Relaxed structures: GaAs0.375Sb0.625/In0.25Al0.75As on In0.35Ga0.65As(001)

Each layer is strained to the substrate's lattice, and an alloy is one quasirandom cell.

Bulk GaAs0.375Sb0.625, strained in its (001) plane (GaAs0.375Sb0.625), relaxed in r2SCAN+rVV10:
{"group": "Pm", "cell": {"a": 8.207, "b": 8.207, "c": 12.109, "beta": 90.0}, "sites": [["As", "1a", 0.0042, 0, 0.4326], ["As", "1a", 0.4953, 0, 0.9427], ["As", "1a", 0.4969, 0, 0.4329], ["As", "1b", 0.4944, 0.5, 0.4328], ["As", "2c", 0.2553, 0.2465, 0.1918], ["Ga", "1a", 0.2516, 0, 0.3119], ["Ga", "1a", 0.2629, 0, 0.8181], ["Ga", "1a", 0.7356, 0, 0.8215], ["Ga", "1a", 0.7502, 0, 0.3246], ["Ga", "1b", 0.2497, 0.5, 0.8077], ["Ga", "1b", 0.261, 0.5, 0.3046], ["Ga", "1b", 0.7361, 0.5, 0.3174], ["Ga", "1b", 0.7505, 0.5, 0.812], ["Ga", "2c", 0.0013, 0.2357, 0.556], ["Ga", "2c", 0.0131, 0.2498, 0.0736], ["Ga", "2c", 0.4891, 0.2381, 0.0647], ["Ga", "2c", 0.4978, 0.2497, 0.5473], ["Sb", "1a", 0.003, 0, 0.942], ["Sb", "1b", 0.0027, 0.5, 0.4342], ["Sb", "1b", 0.0043, 0.5, 0.9418], ["Sb", "1b", 0.4961, 0.5, 0.9407], ["Sb", "2c", 0.2539, 0.245, 0.6832], ["Sb", "2c", 0.7455, 0.2454, 0.6835], ["Sb", "2c", 0.747, 0.2465, 0.1913]]}

Bulk In0.25Al0.75As, strained in its (001) plane (12 Al, 16 As and 4 In atoms), relaxed in r2SCAN+rVV10:
32
Lattice="8.2067 0 0 0 8.2067 0 0 0 11.4556" pbc="T T T"
Al 4.149 4.119 0.691
Al 8.158 4.123 0.689
Al 4.156 8.189 0.692
In 8.152 8.185 0.69
As 2.049 4.104 1.971
As 2.149 0 2.058
As 6.153 4.116 2.171
As 6.054 8.199 2.258
In 2.065 2.074 3.608
Al 6.139 2.069 3.612
In 2.066 6.133 3.607
Al 6.141 6.141 3.604
As 4.2 2.061 5.123
As 8.11 2.052 5.099
As 4.213 6.145 5.1
As 8.099 6.155 5.076
Al 4.144 4.116 6.469
Al 8.159 4.117 6.465
Al 4.148 8.192 6.474
Al 8.162 8.193 6.469
As 2.058 4.2 7.766
As 2.052 8.111 7.791
As 6.156 0 7.922
As 6.141 4.103 7.898
In 2.075 2.065 9.282
Al 6.139 2.066 9.287
Al 2.071 6.14 9.275
Al 6.142 6.14 9.286
As 8.2 6.056 10.627
As 8.101 2.149 10.715
As 4.119 6.154 10.713
As 4.217 2.05 10.801

A superlattice of the two layers (17 Al, 35 As, 24 Ga, 7 In and 13 Sb atoms), relaxed in r2SCAN:
96
Lattice="8.2067 0 0 0 8.2067 0 0 0 35.3642" pbc="T T T"
Ga 0.06 0 0.837
Ga 4.045 0.031 0.817
Ga 0.059 4.103 0.849
Ga 4.045 4.075 0.856
As 2.064 0.017 2.28
As 2.057 4.087 2.297
Sb 6.143 0.017 2.361
Sb 6.149 4.088 2.38
Ga 2.053 2.049 3.748
Ga 2.105 6.158 3.681
Ga 6.056 6.16 3.903
Ga 6.155 2.049 3.963
As 4.058 2.051 5.249
As 4.033 6.157 5.246
As 0.043 2.05 5.256
Sb 0.031 6.158 5.308
Ga 4.071 0.002 6.645
Ga 4.072 4.103 6.645
Ga 0.015 0.125 6.763
Ga 0.015 3.98 6.763
Sb 2.08 0.044 8.308
Sb 6.114 0.039 8.296
Sb 2.082 4.061 8.313
Sb 6.114 4.066 8.3
Ga 2.045 6.159 9.818
Ga 2.153 2.049 9.946
Ga 6.162 6.158 9.863
Ga 6.041 2.05 9.978
As 4.066 2.043 11.442
Sb 4.072 6.167 11.424
Sb 0.026 2.053 11.46
Sb 0.036 6.159 11.454
Ga 4.021 0.105 12.943
Ga 4.014 4.002 12.901
Ga 0.115 0.004 13.066
Ga 0.114 4.106 13.06
Sb 6.106 4.074 14.448
As 2.112 0.037 14.504
Sb 6.129 0.043 14.488
As 2.128 4.077 14.473
Ga 2.189 6.149 15.861
Ga 2.096 2.072 15.965
Ga 5.997 6.147 15.981
Ga 6.147 2.077 16.097
Sb 0.009 6.067 17.322
As 0.033 2.149 17.377
As 4.1 2.054 17.475
As 4.077 6.156 17.479
Al 4.122 0.01 18.88
In 8.186 0.074 18.936
Al 8.193 4.017 18.943
Al 4.116 4.094 18.877
As 2.066 4.082 20.232
As 2.167 0.013 20.318
As 6.04 0.017 20.446
As 6.137 4.076 20.361
Al 6.123 2.061 21.848
In 2.068 6.131 21.842
Al 6.141 6.137 21.785
In 2.088 2.069 21.883
As 8.104 2.049 23.331
As 4.229 6.141 23.319
As 8.087 6.152 23.291
As 4.215 2.058 23.392
Al 4.152 4.124 24.714
Al 8.157 4.118 24.697
Al 4.154 8.179 24.717
Al 8.16 8.187 24.7
As 2.058 4.2 26.008
As 2.051 8.106 26.031
As 6.148 4.105 26.14
As 6.161 8.202 26.162
In 2.077 2.062 27.537
Al 6.144 2.064 27.527
Al 2.071 6.139 27.524
Al 6.146 6.14 27.527
As 8.194 6.056 28.872
As 8.094 2.145 28.97
As 4.129 6.154 28.959
As 4.231 2.047 29.053
Al 4.165 4.122 30.397
Al 8.146 4.128 30.393
Al 4.173 8.184 30.404
In 8.136 8.176 30.405
As 2.049 4.113 31.64
As 2.151 8.197 31.74
As 6.157 4.128 31.912
As 6.054 8.185 32.012
In 2.046 2.08 33.26
Al 6.143 2.073 33.348
In 2.074 6.127 33.29
Al 6.136 6.134 33.396
As 4.152 2.075 34.794
As 8.143 2.057 34.805
As 8.157 6.15 34.818
As 4.157 6.134 34.86
